Relaxed point defects in Ta6Nb3Te2S3 (P21/m)

Each is one defect in a periodic cell, named by the atoms that it adds and removes. Nearby atoms may have rearranged, and its site needn't be the most stable one. Unless it was free, the lattice is the bulk crystal's, which may come from another functional.

One Nb vacancy (Nb17S18Ta36Te12), relaxed in r2SCAN:
83
Lattice="0 -10.2912 0 -12.2968 0 -0.0461 5.1746 0 -12.6394" pbc="T T T"
S -3.024 -4.288 -12.524
S -2.88 -7.812 -12.303
S -2.88 -0.764 -12.303
Ta 2.766 -7.722 -12.044
Ta 2.759 -4.288 -12.04
Ta 2.766 -0.854 -12.044
Nb -0.32 -7.707 -11.608
Nb -0.294 -4.288 -11.574
Nb -0.32 -0.869 -11.608
Ta -7.336 -9.434 -11.538
Ta -7.349 -6.004 -11.541
Ta -7.349 -2.572 -11.541
Ta -5.125 -7.744 -10.979
Ta -5.152 -4.288 -10.992
Ta -5.125 -0.832 -10.979
Nb -2.77 -5.952 -10.685
Nb -2.77 -2.624 -10.685
Ta 1.932 -9.434 -9.901
Ta 1.98 -6.007 -9.89
Ta 1.98 -2.569 -9.89
S -0.554 -9.434 -9.825
S -0.487 -6.01 -9.761
S -0.487 -2.566 -9.761
Ta -7.958 -7.719 -9.349
Ta -7.954 -4.288 -9.344
Ta -7.958 -0.857 -9.349
Ta -5.711 -9.434 -8.772
Ta -5.69 -5.996 -8.755
Ta -5.69 -2.58 -8.755
Te -3.47 -7.718 -8.537
Te -3.47 -0.858 -8.537
Te -3.396 -4.288 -8.434
S 1.929 -7.728 -8.065
S 1.94 -4.288 -8.066
S 1.929 -0.848 -8.065
Nb -8.764 -9.434 -7.167
Nb -8.76 -6.004 -7.157
Nb -8.76 -2.572 -7.157
Te -6.52 -7.715 -6.632
Te -6.52 -4.288 -6.62
Te -6.52 -0.861 -6.632
Te -0.642 -9.434 -6.042
Te -0.645 -6.005 -6.044
Te -0.645 -2.571 -6.044
Nb 1.602 -7.714 -5.543
Nb 1.602 -4.288 -5.545
Nb 1.602 -0.862 -5.543
S -9.085 -9.434 -4.655
S -9.09 -6.001 -4.646
S -9.09 -2.575 -4.646
Te -3.701 -9.434 -4.183
Te -3.704 -5.999 -4.181
Te -3.704 -2.577 -4.181
Ta -1.431 -7.718 -3.893
Ta -1.436 -4.288 -3.895
Ta -1.431 -0.858 -3.893
Ta 0.846 -9.434 -3.338
Ta 0.833 -6.005 -3.334
Ta 0.833 -2.571 -3.334
S -6.633 -7.695 -2.962
S -6.639 -4.288 -2.958
S -6.633 -0.881 -2.962
Ta -9.101 -7.723 -2.834
Ta -9.122 -4.288 -2.816
Ta -9.101 -0.853 -2.834
Nb -4.367 -7.71 -1.934
Nb -4.377 -4.288 -1.914
Nb -4.367 -0.866 -1.934
Ta -1.945 -9.434 -1.678
Ta -1.952 -6.001 -1.675
Ta -1.952 -2.575 -1.675
Nb -6.83 -9.434 -1.21
Ta 0.286 -7.726 -1.136
Nb -6.868 -5.991 -1.139
Ta 0.278 -4.288 -1.137
Nb -6.868 -2.585 -1.139
Ta 0.286 -0.851 -1.136
Ta -9.757 -9.434 -0.602
Ta -9.802 -6.045 -0.627
Ta -9.802 -2.531 -0.627
S -4.103 -9.434 -0.161
S -4.091 -6.014 -0.141
S -4.091 -2.562 -0.141

One Te vacancy (Nb18S18Ta36Te11), relaxed in r2SCAN:
83
Lattice="0 -10.2912 0 -12.2968 0 -0.0461 5.1746 0 -12.6394" pbc="T T T"
S -3.022 -7.718 -12.554
S -3.022 -0.859 -12.554
S -3.02 -4.288 -12.546
Ta 2.74 -7.717 -12.015
Ta 2.739 -4.288 -12.034
Ta 2.74 -0.859 -12.015
Nb -0.288 -4.288 -11.561
Ta -7.36 -9.434 -11.523
Nb -0.271 -7.73 -11.537
Ta -7.367 -6.002 -11.531
Ta -7.367 -2.574 -11.531
Nb -0.271 -0.846 -11.537
Ta -5.148 -7.718 -11.011
Ta -5.149 -4.288 -11.011
Ta -5.148 -0.859 -11.011
Nb -2.738 -9.434 -10.775
Nb -2.739 -6.006 -10.774
Nb -2.739 -2.57 -10.774
Ta 1.992 -6.006 -9.855
Ta 1.992 -2.57 -9.855
Ta 1.994 -9.434 -9.846
S -0.48 -9.434 -9.725
S -0.478 -5.999 -9.743
S -0.478 -2.577 -9.743
Ta -7.94 -7.718 -9.33
Ta -7.941 -4.288 -9.336
Ta -7.94 -0.858 -9.33
Ta -5.666 -9.434 -8.776
Ta -5.669 -6 -8.782
Ta -5.669 -2.576 -8.782
Te -3.405 -7.716 -8.506
Te -3.401 -4.288 -8.504
Te -3.405 -0.86 -8.506
S 1.952 -7.718 -8.026
S 1.955 -4.288 -8.036
S 1.952 -0.858 -8.026
Nb -8.728 -6.001 -7.151
Nb -8.728 -2.575 -7.151
Nb -8.733 -9.434 -7.148
Te -6.476 -7.718 -6.643
Te -6.473 -4.288 -6.639
Te -6.476 -0.858 -6.643
Te -0.731 -9.434 -5.981
Te -0.663 -6.008 -6.017
Te -0.663 -2.568 -6.017
Nb 1.588 -7.725 -5.53
Nb 1.584 -4.288 -5.541
Nb 1.588 -0.851 -5.53
S -9.1 -6.008 -4.652
S -9.1 -2.568 -4.652
S -9.084 -9.434 -4.65
Te -3.726 -6.139 -4.191
Te -3.726 -2.437 -4.191
Ta -1.483 -4.288 -3.891
Ta -1.431 -7.759 -3.83
Ta -1.431 -0.817 -3.83
Ta 0.833 -9.434 -3.33
Ta 0.806 -6.004 -3.347
Ta 0.806 -2.572 -3.347
S -6.617 -7.742 -2.961
S -6.647 -4.288 -2.965
S -6.617 -0.835 -2.961
Ta -9.102 -7.718 -2.824
Ta -9.115 -4.288 -2.829
Ta -9.102 -0.858 -2.824
Nb -4.379 -4.288 -1.96
Nb -4.377 -7.7 -1.897
Nb -4.377 -0.876 -1.897
Ta -1.992 -9.434 -1.679
Ta -1.973 -6.01 -1.669
Ta -1.973 -2.566 -1.669
Nb -6.821 -9.434 -1.134
Ta 0.238 -7.723 -1.143
Nb -6.835 -6.002 -1.142
Ta 0.238 -4.288 -1.15
Nb -6.835 -2.574 -1.142
Ta 0.238 -0.853 -1.143
Ta -9.862 -9.434 -0.656
Ta -9.865 -5.995 -0.662
Ta -9.865 -2.581 -0.662
S -4.101 -9.434 -0.164
S -4.113 -5.998 -0.177
S -4.113 -2.578 -0.177

One Ta vacancy (Nb18S18Ta35Te12), relaxed in r2SCAN:
83
Lattice="0 -10.2912 0 -12.2968 0 -0.0461 5.1746 0 -12.6394" pbc="T T T"
S -3.035 -7.726 -12.525
S -3.01 -4.288 -12.527
S -3.035 -0.85 -12.525
Ta 2.748 -7.716 -12.028
Ta 2.745 -4.288 -12.034
Ta 2.748 -0.86 -12.028
Nb -0.264 -7.72 -11.561
Nb -0.293 -4.288 -11.564
Nb -0.264 -0.856 -11.561
Ta -7.359 -9.434 -11.527
Ta -7.359 -6.003 -11.53
Ta -7.359 -2.573 -11.53
Ta -5.172 -7.736 -10.983
Ta -5.146 -4.288 -10.996
Ta -5.172 -0.84 -10.983
Nb -2.711 -9.434 -10.767
Nb -2.751 -6.02 -10.724
Nb -2.751 -2.556 -10.724
Ta 2.02 -9.434 -9.871
Ta 1.984 -5.985 -9.879
Ta 1.984 -2.591 -9.879
S -0.477 -6.001 -9.75
S -0.477 -2.575 -9.75
S -0.451 -9.434 -9.738
Ta -7.908 -7.73 -9.355
Ta -7.908 -0.846 -9.355
Ta -7.93 -4.288 -9.33
Ta -5.676 -5.999 -8.767
Ta -5.676 -2.577 -8.767
Te -3.441 -7.728 -8.61
Te -3.441 -0.848 -8.61
Te -3.389 -4.288 -8.492
S 1.968 -4.288 -8.053
S 1.976 -7.701 -8.046
S 1.976 -0.875 -8.046
Nb -8.76 -9.434 -7.134
Nb -8.723 -6.021 -7.121
Nb -8.723 -2.555 -7.121
Te -6.556 -7.729 -6.709
Te -6.556 -0.847 -6.709
Te -6.485 -4.288 -6.62
Te -0.644 -6.001 -6.05
Te -0.644 -2.575 -6.05
Te -0.645 -9.434 -6.048
Nb 1.603 -7.72 -5.525
Nb 1.607 -4.288 -5.537
Nb 1.603 -0.856 -5.525
S -9.088 -9.434 -4.626
S -9.092 -6.004 -4.63
S -9.092 -2.572 -4.63
Te -3.721 -9.434 -4.199
Te -3.719 -6.003 -4.196
Te -3.719 -2.573 -4.196
Ta -1.454 -7.715 -3.907
Ta -1.452 -4.288 -3.904
Ta -1.454 -0.861 -3.907
Ta 0.815 -9.434 -3.34
Ta 0.817 -6.002 -3.344
Ta 0.817 -2.574 -3.344
S -6.646 -7.723 -2.962
S -6.645 -4.288 -2.953
S -6.646 -0.853 -2.962
Ta -9.117 -7.718 -2.802
Ta -9.117 -4.288 -2.801
Ta -9.117 -0.858 -2.802
Nb -4.381 -7.721 -1.933
Nb -4.388 -4.288 -1.927
Nb -4.381 -0.855 -1.933
Ta -1.976 -9.434 -1.685
Ta -1.974 -6.005 -1.68
Ta -1.974 -2.571 -1.68
Nb -6.84 -9.434 -1.146
Ta 0.237 -7.715 -1.147
Nb -6.851 -6.02 -1.145
Ta 0.239 -4.288 -1.141
Nb -6.851 -2.556 -1.145
Ta 0.237 -0.861 -1.147
Ta -9.88 -9.434 -0.637
Ta -9.858 -5.997 -0.649
Ta -9.858 -2.579 -0.649
S -4.095 -9.434 -0.158
S -4.108 -5.999 -0.162
S -4.108 -2.577 -0.162

One S vacancy (Nb18S17Ta36Te12), relaxed in r2SCAN:
83
Lattice="0 -10.2912 0 -12.2968 0 -0.0461 5.1746 0 -12.6394" pbc="T T T"
S -3.02 -7.723 -12.54
S -2.994 -4.288 -12.53
S -3.02 -0.854 -12.54
Ta 2.654 -7.747 -12.052
Ta 2.654 -0.829 -12.052
Ta 2.694 -4.288 -12.041
Ta -7.411 -9.434 -11.547
Nb -0.265 -7.757 -11.548
Ta -7.394 -6.007 -11.541
Nb -0.284 -4.288 -11.527
Ta -7.394 -2.569 -11.541
Nb -0.265 -0.819 -11.548
Ta -5.166 -7.714 -11.004
Ta -5.157 -4.288 -11.008
Ta -5.166 -0.862 -11.004
Nb -2.75 -9.434 -10.752
Nb -2.747 -6.007 -10.756
Nb -2.747 -2.569 -10.756
Ta 1.949 -9.434 -9.887
Ta 1.996 -6.009 -9.865
Ta 1.996 -2.567 -9.865
S -0.499 -9.434 -9.745
S -0.474 -6.016 -9.744
S -0.474 -2.56 -9.744
Ta -7.957 -7.721 -9.346
Ta -7.947 -4.288 -9.347
Ta -7.957 -0.855 -9.346
Ta -5.698 -9.434 -8.788
Ta -5.682 -5.998 -8.786
Ta -5.682 -2.578 -8.786
Te -3.42 -7.721 -8.5
Te -3.4 -4.288 -8.503
Te -3.42 -0.855 -8.5
S 1.965 -7.727 -8.041
S 1.965 -4.288 -8.038
S 1.965 -0.849 -8.041
Nb -8.725 -9.434 -7.134
Nb -8.725 -5.999 -7.143
Nb -8.725 -2.577 -7.143
Te -6.476 -7.716 -6.641
Te -6.479 -4.288 -6.632
Te -6.476 -0.86 -6.641
Te -0.611 -9.434 -6.048
Te -0.627 -6.002 -6.04
Te -0.627 -2.574 -6.04
Nb 1.632 -7.724 -5.528
Nb 1.626 -4.288 -5.534
Nb 1.632 -0.852 -5.528
S -9.055 -9.434 -4.631
S -9.07 -6.005 -4.635
S -9.07 -2.571 -4.635
Te -3.689 -9.434 -4.181
Te -3.706 -6.022 -4.168
Te -3.706 -2.554 -4.168
Ta -1.409 -7.724 -3.895
Ta -1.437 -4.288 -3.898
Ta -1.409 -0.852 -3.895
Ta 0.852 -9.434 -3.336
Ta 0.832 -6 -3.338
Ta 0.832 -2.576 -3.338
S -6.62 -7.719 -2.934
S -6.637 -4.288 -2.941
S -6.62 -0.857 -2.934
Ta -9.094 -7.716 -2.801
Ta -9.107 -4.288 -2.817
Ta -9.094 -0.861 -2.801
Nb -4.344 -7.814 -1.914
Nb -4.362 -4.288 -1.947
Nb -4.344 -0.762 -1.914
Ta -1.986 -9.434 -1.666
Ta -1.978 -6.011 -1.673
Ta -1.978 -2.565 -1.673
Nb -6.827 -9.434 -1.125
Ta 0.235 -7.712 -1.135
Nb -6.804 -6.002 -1.121
Ta 0.232 -4.288 -1.138
Nb -6.804 -2.574 -1.121
Ta 0.235 -0.864 -1.135
Ta -9.876 -9.434 -0.637
Ta -9.863 -5.999 -0.642
Ta -9.863 -2.577 -0.642
S -4.148 -6.034 -0.196
S -4.148 -2.542 -0.196
